Relaxed point defects in Zn4V2O9 (P21)

Each is one defect in a periodic cell, named by the atoms that it adds and removes. Nearby atoms may have rearranged, and its site needn't be the most stable one. Unless it was free, the lattice is the bulk crystal's, which may come from another functional.

N in place of one O atom (NO71V16Zn32, charge +1), loosely relaxed in r2SCAN:
120
Lattice="-4.9791 0 -9.1552 9.668 -8.1349 -0.0451 -9.668 -8.1349 0.0451" pbc="T T T"
V -6.33 -10.876 -9.127
V -3.621 -6.762 -9.112
N -4.803 -15.331 -8.935
V 0.079 -6.72 -8.941
V -9.702 -6.758 -8.827
O -1.859 -3.068 -8.766
O -6.375 -12.543 -8.635
O -1.787 -11.062 -8.636
O -6.57 -4.331 -8.648
Zn -3.501 -10.145 -8.365
O -5.277 -6.717 -8.422
Zn -3.579 -2.233 -8.334
O 0.908 -10.685 -8.188
O -8.868 -10.67 -8.055
O 0.103 -5.273 -8.072
O 3.394 -9.707 -7.967
O -9.524 -5.302 -8.029
O -6.296 -9.765 -7.862
O -0.321 -7.974 -7.806
O -2.572 -6.32 -7.802
O -2.455 -14.319 -7.652
O -10.004 -7.964 -7.647
Zn -2.093 -4.506 -7.27
Zn 4.303 -8.088 -7.21
Zn -2.129 -12.467 -7.116
Zn -5.421 -5.027 -7.07
Zn -5.5 -8.178 -6.971
O -3.941 -3.796 -6.979
Zn -5.434 -12.896 -6.882
O -3.924 -11.743 -6.916
Zn 1.029 -9.106 -6.861
Zn 1.039 -12.176 -6.796
O -3.672 -8.969 -6.786
Zn 0.969 -4.044 -6.765
O -3.628 -0.956 -6.848
Zn -8.708 -9.158 -6.689
Zn -1.997 -7.894 -6.609
Zn -11.718 -7.954 -6.483
O 2.434 -7.854 -6.263
O -7.295 -7.922 -6.072
O -4.89 -14.64 -5.999
O -7.133 -5.077 -6.019
O 2.489 -5.016 -6.044
O -0.863 -3.924 -5.857
O -0.774 -12.027 -5.812
O -4.934 -6.613 -5.771
O 1.534 -10.571 -5.575
O -0.849 -9.182 -5.598
Zn -4.065 -2.425 -5.576
Zn -4.028 -10.407 -5.481
O -10.511 -9.222 -5.492
O -8.123 -10.629 -5.437
V 2.223 -6.511 -5.159
V -7.472 -6.502 -5.057
O -2.394 -14.844 -4.991
O -2.297 -6.707 -4.967
V -1.008 -10.64 -4.752
V -1.067 -2.581 -4.75
O -9.089 -6.406 -4.676
O 0.635 -6.481 -4.644
V -4.043 -14.729 -4.469
O 4.069 -10.462 -4.515
O -5.59 -10.426 -4.388
V -3.923 -6.623 -4.396
O -2.633 -10.764 -4.151
O -2.698 -2.668 -4.187
V 2.452 -10.53 -4.112
V -7.205 -10.584 -3.975
O 3.264 -6.556 -3.773
Zn -0.999 -14.627 -3.663
O -4.123 -13.258 -3.618
O -6.576 -6.559 -3.555
Zn -0.93 -6.526 -3.559
O -4.138 -5.141 -3.572
O 5.475 -7.981 -3.451
O -0.051 -10.599 -3.336
O -4.139 -7.98 -3.302
O -0.096 -2.621 -3.343
O 2.254 -11.984 -3.151
O 2.146 -9.105 -3.126
O -7.565 -9.182 -2.959
O 2.308 -3.883 -3.029
Zn -2.895 -12.034 -2.559
Zn -2.943 -3.879 -2.559
Zn -5.937 -4.986 -2.501
O -1.236 -13.147 -2.353
Zn -5.98 -8.159 -2.421
Zn 3.667 -8.109 -2.432
Zn 3.753 -5.065 -2.422
O -1.165 -16.027 -2.336
O -1.324 -5.011 -2.331
Zn 0.467 -12.156 -2.182
Zn -9.377 -9.113 -2.115
Zn 0.434 -9.022 -2.061
O -1.084 -7.838 -2.12
Zn 0.47 -4.124 -2.129
Zn 6.696 -8.582 -2.013
Zn -2.889 -8.63 -1.892
O -4.599 -12.035 -1.402
O -4.697 -3.951 -1.377
O -2.428 -2.274 -1.377
O -2.401 -10.453 -1.298
O 4.665 -9.346 -1.206
O 1.299 -5.632 -1.192
O -5.052 -9.336 -1.091
O 3.921 -6.591 -1.115
O -6.09 -6.744 -0.894
Zn -1.295 -14.459 -0.848
O 1.521 -13.109 -0.826
Zn -1.531 -6.168 -0.757
O 0.25 -10.659 -0.702
O 0.226 -2.605 -0.719
O 1.624 -8.366 -0.496
O -8.58 -8.076 -0.468
O -3.245 -7.113 -0.489
O 6.599 -7.105 -0.486
V -4.998 -10.808 -0.251
V 4.685 -10.782 -0.305
V 1.84 -14.539 -0.054
V -1.438 -2.696 -0.007

N in place of one O atom (NO71V16Zn32, charge +3), loosely relaxed in r2SCAN:
120
Lattice="-4.9791 0 -9.1552 9.668 -8.1349 -0.0451 -9.668 -8.1349 0.0451" pbc="T T T"
V -6.356 -10.827 -9.118
V -3.601 -6.762 -9.125
V 0.054 -6.692 -8.917
O -1.866 -11.225 -8.755
V -9.749 -6.667 -8.794
O -1.789 -3.039 -8.703
O -6.642 -4.254 -8.597
O -6.5 -12.489 -8.545
Zn -3.477 -10.173 -8.397
O -5.248 -6.668 -8.421
Zn -3.511 -2.197 -8.272
O 0.788 -10.675 -8.134
O -8.809 -10.628 -8.075
O 0.13 -5.239 -8.076
O 3.379 -9.614 -8.009
O -6.247 -9.685 -7.913
O -9.806 -5.23 -7.887
O -2.836 -14.5 -7.824
O -0.326 -7.944 -7.804
O -2.536 -6.32 -7.826
O -10.107 -7.908 -7.681
Zn -2.113 -12.665 -7.226
Zn -2.053 -4.516 -7.24
Zn -5.421 -5.022 -7.082
O -3.882 -11.864 -6.958
Zn -5.465 -8.148 -6.976
O -3.911 -3.832 -6.979
Zn -5.419 -12.961 -6.807
Zn 1.052 -12.202 -6.811
Zn 0.929 -9.144 -6.801
O -3.652 -8.997 -6.842
Zn 1.013 -4.033 -6.767
Zn -8.742 -9.124 -6.691
Zn 4.166 -8.426 -6.66
O -3.706 -1.031 -6.684
Zn -2.023 -7.884 -6.598
Zn -11.804 -8.01 -6.453
O 2.327 -7.978 -6.076
O -7.296 -7.925 -6.109
O -7.137 -5.099 -6.025
O 2.488 -5.093 -6.028
O -4.941 -14.761 -5.933
O -4.887 -6.619 -5.801
O -0.828 -3.918 -5.822
O -0.869 -9.252 -5.682
O -0.916 -12.205 -5.617
Zn -3.973 -10.466 -5.593
O 1.393 -10.686 -5.494
O -8.114 -10.642 -5.48
O -10.496 -9.224 -5.538
Zn -4.027 -2.623 -5.474
V -7.457 -6.528 -5.061
V 2.179 -6.533 -5.072
O -2.396 -14.816 -5.027
O -2.273 -6.677 -4.98
V -1.016 -10.647 -4.729
V -1.007 -2.557 -4.733
O 3.987 -10.44 -4.606
O -9.061 -6.442 -4.624
O 0.603 -6.428 -4.559
O -5.527 -10.596 -4.514
V -4.032 -14.741 -4.429
V -3.902 -6.562 -4.413
Zn -1.025 -13.763 -4.173
O -2.653 -10.637 -4.166
V -7.131 -10.645 -4.062
V 2.403 -10.558 -4.077
O -2.631 -2.639 -4.141
O -4.165 -13.238 -3.657
O 3.229 -6.579 -3.698
O -4.122 -5.036 -3.658
O -6.487 -6.557 -3.61
Zn -0.981 -6.514 -3.509
O 5.52 -7.952 -3.363
O -0.103 -10.557 -3.29
O -4.07 -7.888 -3.272
O -0.043 -2.551 -3.31
O -7.389 -9.203 -3.093
O 2.102 -9.119 -3.134
O 2.311 -3.898 -3.059
O 2.278 -11.952 -2.997
Zn -3.056 -11.833 -2.633
O -1.403 -12.949 -2.464
Zn -5.887 -8.151 -2.484
Zn -5.869 -4.994 -2.526
Zn -2.903 -3.838 -2.536
Zn 3.591 -8.109 -2.384
Zn 3.738 -5.052 -2.396
O -1.316 -4.972 -2.298
Zn 0.457 -12.166 -2.153
Zn 0.497 -4.157 -2.176
Zn -9.012 -9.286 -1.991
Zn 0.388 -9.006 -2.031
O -1.106 -7.788 -2.043
Zn 6.474 -8.617 -1.792
Zn -2.909 -8.539 -1.807
O -10.089 -7.697 -1.742
O 1.033 -14.014 -1.505
O -4.625 -11.971 -1.412
O -4.592 -3.976 -1.354
O -2.353 -2.173 -1.376
O -2.392 -10.371 -1.286
O 4.597 -9.382 -1.193
O 1.336 -5.652 -1.218
O -4.996 -9.244 -1.069
O 3.916 -6.58 -1.092
O -6.053 -6.558 -0.952
N 0.007 -14.918 -0.893
Zn -1.726 -13.885 -0.761
O 0.255 -10.787 -0.68
Zn -1.509 -6.096 -0.709
O 0.28 -2.696 -0.668
O 1.604 -8.388 -0.507
O 6.588 -7.083 -0.525
O -3.253 -6.968 -0.365
V 4.641 -10.841 -0.298
O -7.837 -8.625 -0.313
V -4.977 -10.738 -0.237
V -7.783 -6.95 -0.2
V -1.376 -2.652 -0.009

N in place of one O atom (NO71V16Zn32, atomic moments summing to 0.7 μB), loosely relaxed in r2SCAN:
120
Lattice="-4.9791 0 -9.1552 9.668 -8.1349 -0.0451 -9.668 -8.1349 0.0451" pbc="T T T"
V -3.603 -14.888 -9.123
V -3.593 -6.747 -9.144
V -9.658 -6.724 -8.854
V 0.013 -6.724 -8.899
O -1.839 -11.171 -8.761
O -1.833 -3.016 -8.752
O -6.571 -4.296 -8.652
O -6.573 -12.442 -8.641
O -5.246 -14.811 -8.418
Zn -3.488 -10.182 -8.405
O -5.235 -6.688 -8.439
Zn -3.501 -2.045 -8.401
O -8.824 -10.653 -8.071
O 0.826 -10.644 -8.134
O 0.083 -5.263 -8.06
O 3.38 -9.661 -7.999
O -9.598 -5.259 -8.016
O -6.264 -9.674 -7.947
O -2.569 -14.448 -7.796
O -0.373 -7.964 -7.757
O -2.572 -6.309 -7.805
O -10.048 -7.96 -7.706
Zn -2.085 -12.61 -7.283
Zn -2.104 -4.469 -7.287
Zn -5.393 -13.13 -7.068
Zn -5.393 -5.002 -7.086
O -3.917 -11.896 -7.026
Zn -5.466 -8.167 -6.975
Zn 4.197 -8.162 -7.02
O -3.934 -3.748 -7.031
Zn 1.034 -12.177 -6.813
Zn 0.95 -9.124 -6.782
O -3.655 -9.041 -6.819
Zn 1.025 -4.055 -6.799
O -3.676 -0.91 -6.796
Zn -8.742 -9.119 -6.729
Zn -2.04 -7.909 -6.568
Zn -11.722 -7.919 -6.52
O -7.302 -7.929 -6.087
O 2.364 -7.904 -6.146
O -7.126 -5.077 -6.063
O 2.547 -5.052 -6.066
O -0.83 -12.025 -5.875
O -0.848 -3.898 -5.886
O -4.915 -14.742 -5.801
O -4.895 -6.612 -5.828
Zn -4.003 -10.579 -5.605
O -0.832 -9.19 -5.563
Zn -4.053 -2.445 -5.592
O -8.174 -10.632 -5.473
O 1.544 -10.633 -5.534
O -10.511 -9.185 -5.504
V -7.464 -6.492 -5.085
V 2.2 -6.491 -5.115
O -2.316 -14.84 -4.955
O -2.319 -6.719 -4.951
V -1.021 -10.684 -4.767
V -1.044 -2.559 -4.772
O 0.59 -6.366 -4.689
O -5.571 -10.455 -4.555
O -9.067 -6.384 -4.626
O 4.087 -10.453 -4.512
V -3.949 -14.743 -4.387
V -3.956 -6.614 -4.392
O -2.654 -10.785 -4.198
O -2.68 -2.66 -4.212
V -7.163 -10.607 -4.078
V 2.48 -10.572 -4.081
O -6.499 -6.548 -3.656
O 3.126 -6.547 -3.657
Zn -0.942 -14.646 -3.566
O -4.144 -13.256 -3.578
Zn -0.94 -6.519 -3.566
O -4.14 -5.123 -3.592
O -0.067 -10.692 -3.344
O -4.143 -7.959 -3.286
O 5.512 -7.953 -3.334
O -0.122 -2.592 -3.338
O 2.32 -11.987 -3.05
O 2.135 -9.143 -3.121
N -7.521 -9.127 -3.024
O 2.35 -3.795 -2.991
Zn -2.923 -11.984 -2.582
Zn -2.931 -3.851 -2.587
Zn -5.999 -8.129 -2.352
Zn 3.641 -8.113 -2.405
Zn -5.926 -5.061 -2.372
Zn 3.754 -5.058 -2.403
O -1.308 -13.119 -2.342
O -1.319 -4.991 -2.342
Zn 0.494 -12.244 -2.172
Zn 0.475 -4.095 -2.16
O -1.072 -15.963 -2.141
Zn 0.412 -9.076 -2.081
Zn -9.25 -9.026 -2.086
O -1.056 -7.835 -2.142
Zn 6.763 -8.551 -1.927
Zn -2.891 -8.549 -1.872
O -4.595 -12.021 -1.389
O -2.389 -10.388 -1.356
O -4.609 -3.896 -1.4
O -2.42 -2.251 -1.36
O 1.298 -13.77 -1.222
O 4.611 -9.324 -1.158
O 1.302 -5.601 -1.216
O -4.991 -9.308 -1.08
O 3.857 -6.584 -1.071
O -5.804 -6.59 -1.035
Zn -1.486 -14.259 -0.753
Zn -1.488 -6.123 -0.755
O 0.269 -10.763 -0.725
O 0.251 -2.607 -0.733
O 1.598 -8.37 -0.516
O -8.096 -8.384 -0.413
O -3.133 -7.109 -0.389
O 6.53 -7.113 -0.449
V 4.678 -10.783 -0.311
V -4.973 -10.778 -0.246
V -1.374 -10.821 -0.015
V -1.386 -2.672 -0.026

N in place of one O atom (NO71V16Zn32, charge +2, atomic moments summing to 0.8 μB), loosely relaxed in r2SCAN:
120
Lattice="-4.9791 0 -9.1552 9.668 -8.1349 -0.0451 -9.668 -8.1349 0.0451" pbc="T T T"
V -3.595 -14.811 -9.054
V -6.525 -2.627 -9.124
V -0.025 -6.854 -8.907
V -9.682 -6.684 -8.845
O -1.862 -3.037 -8.801
O -1.793 -11.089 -8.656
O -6.705 -12.385 -8.565
O -6.535 -4.26 -8.64
O -5.219 -6.633 -8.49
O -5.262 -14.766 -8.392
Zn -3.492 -10.145 -8.417
Zn -3.552 -2.1 -8.345
O 0.987 -10.653 -8.202
O -6.32 -9.565 -8.065
O 0.005 -5.381 -8.087
O -8.879 -10.605 -8.04
O 3.434 -9.595 -7.997
O -9.535 -5.239 -8.003
O -2.588 -6.353 -7.837
O -2.582 -14.348 -7.737
O -0.4 -8.078 -7.747
O -10.137 -7.938 -7.728
Zn -2.077 -4.518 -7.379
Zn -2.165 -12.519 -7.211
Zn -8.402 -12.326 -7.193
Zn -5.48 -8.095 -7.055
Zn -5.384 -4.97 -7.083
Zn -5.408 -13.139 -7.04
O -4.006 -11.832 -7.015
Zn 4.235 -8.153 -6.957
O -3.883 -3.754 -7.01
Zn -8.695 -9.02 -6.9
Zn 1.006 -12.158 -6.759
O -3.717 -9.015 -6.823
Zn 0.951 -9.128 -6.736
O -3.628 -0.929 -6.727
Zn -2.079 -7.92 -6.561
Zn -11.686 -7.948 -6.497
O -7.325 -7.89 -6.154
O 2.373 -7.901 -6.114
O -0.726 -3.874 -6.085
O 2.516 -5.057 -6.05
O -7.121 -5.048 -6.037
O -4.886 -14.724 -5.784
O -0.871 -11.979 -5.85
O -4.94 -6.582 -5.842
O -7.244 -10.586 -5.57
Zn -4.208 -10.505 -5.605
O 1.565 -10.619 -5.549
O -10.233 -9.315 -5.515
O -0.889 -9.167 -5.51
Zn -3.971 -2.476 -5.528
V -7.477 -6.481 -5.1
V 2.16 -6.492 -5.091
O -2.361 -6.672 -4.975
O -2.28 -14.929 -4.929
N -6.102 -10.385 -4.934
V -0.874 -2.701 -4.877
V -1.158 -10.654 -4.742
O -9.083 -6.356 -4.666
O 0.547 -6.391 -4.684
O 4.139 -10.491 -4.486
V -3.917 -14.779 -4.38
V -3.995 -6.596 -4.414
O -2.828 -10.763 -4.219
O -2.472 -2.744 -4.233
V 2.51 -10.587 -4.106
O 0.413 -3.048 -3.683
V -7.458 -10.583 -3.634
O -6.547 -6.591 -3.64
Zn -0.983 -6.532 -3.576
O 3.097 -6.515 -3.64
O -4.204 -5.111 -3.598
Zn -0.908 -14.63 -3.55
O -4.101 -13.31 -3.526
O 5.478 -8.003 -3.364
O -0.191 -10.689 -3.336
O -4.193 -7.976 -3.341
O 2.271 -11.994 -3.089
O 2.113 -9.173 -3.149
O -7.658 -9.067 -2.877
Zn -2.906 -11.989 -2.581
Zn -3.006 -3.872 -2.585
O 2.801 -3.594 -2.637
Zn 3.619 -8.159 -2.454
Zn -5.978 -5.045 -2.394
O -1.305 -13.127 -2.305
Zn -6.014 -8.044 -2.323
Zn 3.888 -5.176 -2.323
O -1.421 -5.025 -2.323
Zn 0.485 -12.239 -2.189
O -1.109 -7.846 -2.158
O -1.105 -15.953 -2.136
Zn 0.376 -9.076 -2.131
Zn 6.73 -8.559 -1.951
Zn -2.947 -8.57 -1.924
Zn 0.26 -4.108 -1.947
Zn -9.301 -8.903 -1.692
O -2.396 -10.383 -1.377
O -4.681 -3.872 -1.395
O -2.447 -2.259 -1.42
O -4.489 -12.084 -1.268
O 1.321 -5.564 -1.277
O 1.298 -13.744 -1.193
O -5.056 -9.361 -1.187
O 4.626 -9.314 -1.153
O 3.794 -6.69 -1.057
O -5.827 -6.53 -1.018
Zn -1.532 -6.223 -0.769
O 0.157 -2.533 -0.756
Zn -1.522 -14.262 -0.724
O 0.265 -10.789 -0.718
O 1.535 -8.372 -0.557
O -3.188 -7.166 -0.387
O 6.508 -7.156 -0.445
V -5.004 -10.782 -0.269
V 4.698 -10.763 -0.286
O -8.044 -8.335 -0.274
V 1.398 -6.735 -0.053
V -1.376 -10.79 -0.046

N in place of one O atom (NO143V32Zn64, charge -1), loosely relaxed in r2SCAN:
240
Lattice="-4.9791 8.1349 -9.1552 -4.9791 -8.1349 -9.1552 -14.3568 8.1349 9.2455" pbc="T T T"
Zn -10.446 -0.017 -16.145
O -9.871 1.532 -14.978
V -12.442 1.629 -14.238
O -14.049 1.735 -13.794
V -8.928 1.523 -13.547
O -7.647 -2.634 -13.372
O -11.484 1.566 -12.799
O -9.112 3.004 -12.731
O -9.124 0.17 -12.455
O -12.342 4.287 -12.092
Zn -7.913 -3.84 -11.752
Zn -17.564 4.301 -11.715
Zn -7.911 4.296 -11.748
O -6.292 -4.977 -11.501
Zn -11 0.035 -11.522
Zn -10.921 3.112 -11.539
O -6.289 3.157 -11.496
O -15.954 3.157 -11.441
Zn -14.137 4.047 -11.284
Zn -7.877 -0.408 -11.042
O -7.382 -2.243 -10.539
O -9.559 4.24 -10.534
O -7.368 5.894 -10.517
O -17.07 5.889 -10.448
O -10.054 -1.193 -10.285
O -13.38 2.497 -10.304
O -10.012 6.948 -10.258
O -10.798 1.567 -10.183
O -19.717 6.94 -10.217
Zn -6.468 -6.108 -9.901
Zn -16.133 2.021 -9.854
Zn -6.461 2.012 -9.902
O -14.405 5.517 -9.804
O -13.062 -0.254 -9.613
O -8.125 1.033 -9.574
V -9.99 -2.652 -9.433
V -19.638 5.482 -9.372
V -9.961 5.489 -9.411
V -6.374 -2.676 -9.188
V -6.356 5.451 -9.175
V -13.274 1.369 -9.077
V -16.042 5.451 -9.113
V -9.662 1.418 -8.858
O -6.567 -4.303 -8.659
O -6.561 3.825 -8.654
O -11.501 5.106 -8.693
O -16.251 3.824 -8.587
O -5.229 -6.679 -8.435
O -14.919 1.436 -8.372
O -5.237 1.436 -8.427
Zn -13.159 6.092 -8.352
O -8.842 -2.512 -8.136
O -8.818 5.625 -8.085
O -6.294 -1.531 -7.968
O -9.59 2.871 -7.996
O -18.514 5.623 -8.036
O -15.965 6.59 -7.877
O -6.261 6.59 -7.944
O -10.047 0.167 -7.727
O -12.248 1.824 -7.744
O -19.71 8.307 -7.67
O -10.047 8.314 -7.712
Zn -11.765 3.661 -7.23
Zn -5.402 -4.968 -7.059
Zn -5.387 3.117 -7.074
O -3.919 -3.744 -7.024
Zn -15.059 3.122 -7.026
O -13.6 4.376 -6.962
O -3.931 4.381 -7.018
Zn -5.484 -0.067 -6.931
Zn -15.145 -0.036 -6.938
Zn -15.141 8.108 -6.944
O -13.347 -0.906 -6.765
Zn -8.633 4.094 -6.751
O -13.339 7.227 -6.752
Zn -8.651 -4.029 -6.739
Zn -8.739 -1.001 -6.721
Zn -18.299 4.09 -6.707
Zn -18.389 7.143 -6.69
O -22.999 7.229 -6.724
Zn -8.721 7.15 -6.742
Zn -11.722 0.231 -6.525
Zn -21.379 8.362 -6.477
Zn -11.714 8.361 -6.522
O -7.13 -5.088 -6.057
O -7.327 0.261 -6.132
O -7.293 8.348 -6.114
O -16.975 8.361 -6.059
O -16.786 3.066 -5.986
O -7.11 3.084 -6.04
O -10.547 -3.916 -5.823
O -14.578 1.515 -5.759
O -4.885 1.514 -5.826
O -20.173 4.248 -5.786
O -10.509 4.251 -5.826
O -14.574 9.65 -5.76
Zn -4.138 -2.447 -5.563
Zn -4.06 5.699 -5.597
O -8.331 -2.501 -5.484
O -10.557 -1.019 -5.505
O -8.142 5.643 -5.476
Zn -13.724 5.696 -5.542
O -20.168 7.086 -5.477
O -10.506 7.084 -5.518
O -17.799 5.637 -5.438
V -7.469 1.656 -5.08
V -17.133 1.637 -5.03
V -17.135 9.772 -5.028
O -11.989 1.445 -4.904
O -21.647 9.561 -4.866
O -11.982 9.551 -4.898
V -10.666 -2.538 -4.732
V -20.368 5.592 -4.682
V -10.704 5.593 -4.72
O -18.739 1.763 -4.591
O -9.072 1.8 -4.622
O -18.741 9.893 -4.588
N -5.699 -2.269 -4.538
O -5.587 5.833 -4.472
V -3.941 1.535 -4.396
O -15.252 5.829 -4.418
V -13.621 1.531 -4.339
V -13.617 9.653 -4.34
O -2.658 -2.659 -4.221
O -12.317 -2.647 -4.16
O -12.34 5.498 -4.156
V -7.249 -2.407 -4.032
V -16.86 5.707 -3.987
V -7.194 5.709 -4.03
O -6.49 1.596 -3.657
O -16.191 1.573 -3.581
O -4.136 3.041 -3.622
O -16.189 9.709 -3.581
Zn -10.605 1.622 -3.514
O -13.823 3.028 -3.55
Zn -20.279 9.762 -3.471
Zn -10.598 9.772 -3.511
O -13.808 11.148 -3.547
O -9.809 -2.538 -3.253
O -4.128 0.211 -3.272
O -19.413 5.585 -3.26
O -9.754 5.584 -3.294
O -13.812 0.187 -3.233
O -13.82 8.311 -3.235
O -7.543 7.137 -3.073
O -7.584 -0.932 -3.038
O -17.018 4.296 -2.954
O -7.352 4.3 -2.995
O -17.206 7.139 -3.033
O -17.009 12.428 -2.955
Zn -12.603 4.293 -2.544
Zn -6.02 -0.015 -2.403
Zn -5.924 3.075 -2.389
Zn -15.684 0.025 -2.314
Zn -15.596 3.084 -2.334
O -10.989 3.161 -2.294
Zn -15.69 8.161 -2.31
Zn -15.585 11.22 -2.338
O -10.733 0.327 -2.076
Zn -18.85 4.039 -2.076
Zn -9.183 4.033 -2.121
O -20.394 8.444 -2.051
O -10.727 8.443 -2.094
Zn -18.844 12.171 -2.079
Zn -9.259 -0.922 -2.04
Zn -18.928 7.201 -1.991
Zn -9.263 7.198 -2.034
Zn -2.889 -0.406 -1.873
Zn -12.553 -0.417 -1.838
Zn -12.559 7.725 -1.836
O -14.275 4.242 -1.353
O -4.611 4.241 -1.418
O -14.267 12.378 -1.356
O -12.087 5.891 -1.31
O -8.377 2.513 -1.173
O -18.03 2.526 -1.127
O -14.735 6.942 -1.064
O -18.04 10.659 -1.117
O -5.811 1.546 -1.038
O -15.475 1.56 -0.986
O -15.469 9.699 -0.987
Zn -11.156 2.015 -0.702
O -9.427 5.512 -0.675
O -19.081 5.523 -0.641
O -19.07 13.652 -0.637
O -17.738 -0.237 -0.419
O -8.093 -0.24 -0.411
O -12.81 1.024 -0.353
O -3.134 1.03 -0.399
O -17.735 7.899 -0.429
O -12.805 9.159 -0.355
V -14.662 5.485 -0.214
V -11.068 5.449 0.03
V -17.946 1.388 0.107
V -8.289 1.389 0.075
V -17.957 9.516 0.113
V -14.347 1.417 0.346
V -4.682 1.421 0.294
V -14.344 9.553 0.346
O -6.547 5.091 0.44
O -16.2 5.094 0.483
O -16.2 13.225 0.484
O -11.278 3.826 0.556
O -9.934 1.462 0.784
Zn -17.856 6.086 0.848
Zn -8.192 6.088 0.799
Zn -17.846 14.227 0.838
O -4.603 2.879 1.138
O -13.53 5.624 1.116
O -14.265 2.874 1.19
O -14.269 11.01 1.195
O -10.983 6.589 1.259
O -16.917 1.825 1.44
O -7.265 1.83 1.411
O -16.922 9.959 1.44
O -14.729 8.308 1.482
Zn -6.8 3.668 1.932
Zn -16.458 3.667 1.981
Zn -16.456 11.796 1.971
Zn -10.084 3.127 2.132
O -8.637 4.388 2.181
Zn -13.32 4.091 2.448
O -18.018 7.22 2.428
Zn -13.416 7.141 2.473
Zn -16.409 8.347 2.677
O -11.996 8.359 3.095
O -11.809 3.063 3.167
O -15.18 4.241 3.366
Zn -8.706 5.692 3.623
O -12.803 5.636 3.715
O -15.185 7.081 3.678
O -16.662 9.566 4.285
V -15.386 5.585 4.472
O -10.26 5.826 4.732
V -11.866 5.704 5.167
Zn -15.296 9.757 5.682
O -14.426 5.582 5.895
O -12.218 7.133 6.125
O -15.405 8.446 7.108
Zn -13.945 7.196 7.16

Ag in place of one Zn atom (AgO72V16Zn31, charge -1), relaxed in r2SCAN:
120
Lattice="-4.9791 0 -9.1552 9.668 -8.1349 -0.0451 -9.668 -8.1349 0.0451" pbc="T T T"
V -3.531 -6.757 -9.152
V -3.597 -14.897 -9.145
V -9.643 -6.718 -8.867
V -0.029 -6.746 -8.851
O -1.799 -3.057 -8.783
O -6.566 -12.46 -8.654
O -1.838 -11.2 -8.736
O -6.575 -4.311 -8.668
O -5.239 -14.831 -8.458
Zn -3.481 -10.191 -8.378
O -5.209 -6.687 -8.445
Zn -3.458 -2.088 -8.426
O 0.835 -10.659 -8.124
O -8.801 -10.617 -8.071
O 3.388 -9.692 -7.983
O -9.579 -5.272 -7.995
O -0.023 -5.267 -7.996
O -6.222 -9.698 -7.926
O -2.571 -14.441 -7.815
O -10.063 -7.973 -7.759
O -0.351 -7.988 -7.695
O -2.619 -6.332 -7.734
Zn -2.044 -4.488 -7.299
Zn -2.103 -12.615 -7.242
Zn -5.404 -13.125 -7.054
Zn -5.365 -5.026 -7.127
O -3.926 -11.888 -7.001
Zn -5.438 -8.157 -7.008
Zn 4.206 -8.156 -7.031
O -3.905 -3.766 -7.05
Zn 1.036 -12.188 -6.79
Zn -8.743 -9.083 -6.755
O -3.649 -9.062 -6.777
Zn 0.977 -9.146 -6.773
Zn 1.008 -4.036 -6.787
O -3.681 -0.924 -6.849
Zn -11.745 -7.912 -6.556
Zn -2.041 -7.926 -6.539
O 2.381 -7.905 -6.21
O -7.296 -7.888 -6.142
O -7.093 -5.056 -6.051
O 2.534 -5.049 -6.093
O -0.834 -12.021 -5.859
O -4.865 -14.723 -5.847
O -4.901 -6.612 -5.828
O -0.851 -3.885 -5.832
Zn -4.056 -10.59 -5.555
O -10.554 -9.172 -5.557
Zn -4.069 -2.456 -5.631
O -8.207 -10.561 -5.52
O 1.528 -10.638 -5.511
O -0.818 -9.18 -5.525
V -7.44 -6.487 -5.095
V 2.192 -6.506 -5.149
O -2.281 -14.885 -4.972
O -2.318 -6.701 -4.951
V -1.084 -2.51 -4.773
V -1.013 -10.675 -4.746
O 0.576 -6.417 -4.714
O -9.046 -6.363 -4.645
O -5.619 -10.458 -4.497
O 4.085 -10.423 -4.535
V -3.922 -14.715 -4.408
V -3.954 -6.6 -4.401
O -2.649 -10.74 -4.184
O -2.726 -2.625 -4.214
V 2.487 -10.564 -4.07
V -7.252 -10.522 -4.084
O 3.142 -6.658 -3.751
O -3.988 -13.201 -3.694
O -6.493 -6.571 -3.65
Zn -0.925 -14.65 -3.582
Zn -0.931 -6.513 -3.574
O -4.152 -5.104 -3.608
O -0.06 -10.69 -3.32
O -4.139 -7.948 -3.305
O 5.532 -7.902 -3.298
O -0.2 -2.464 -3.32
O 2.064 -3.797 -3.229
O 2.347 -11.99 -3.055
O 2.143 -9.16 -3.088
O -7.561 -9.105 -3.076
Zn -2.85 -11.972 -2.587
Zn -2.948 -3.829 -2.597
O -1.257 -13.121 -2.352
Zn -6.006 -8.142 -2.374
Zn 3.677 -8.101 -2.424
Zn -5.911 -5.075 -2.384
O -1.346 -4.986 -2.353
Ag 3.659 -4.934 -2.27
Zn 0.531 -12.248 -2.167
O -1.059 -7.825 -2.154
Zn 0.413 -4.084 -2.192
O -1.055 -15.934 -2.122
Zn 0.401 -9.08 -2.059
Zn -9.263 -9.053 -2.027
Zn -2.902 -8.549 -1.889
Zn 6.784 -8.526 -1.934
O -2.301 -10.346 -1.358
O -4.596 -3.93 -1.38
O -2.423 -2.232 -1.354
O 1.341 -13.775 -1.236
O -4.318 -12.06 -1.237
O -4.976 -9.371 -1.188
O 4.59 -9.377 -1.164
O 1.271 -5.595 -1.204
O -5.779 -6.599 -1.052
O 3.683 -6.791 -0.872
Zn -1.514 -14.243 -0.756
Zn -1.452 -6.15 -0.762
O 0.302 -10.803 -0.709
O 0.249 -2.617 -0.73
O -8.053 -8.387 -0.461
O 1.53 -8.413 -0.477
O 6.475 -7.077 -0.472
O -3.12 -7.117 -0.396
V -4.918 -10.799 -0.263
V 4.677 -10.813 -0.296
V -1.339 -10.832 -0.007
V -1.393 -2.683 -0.023
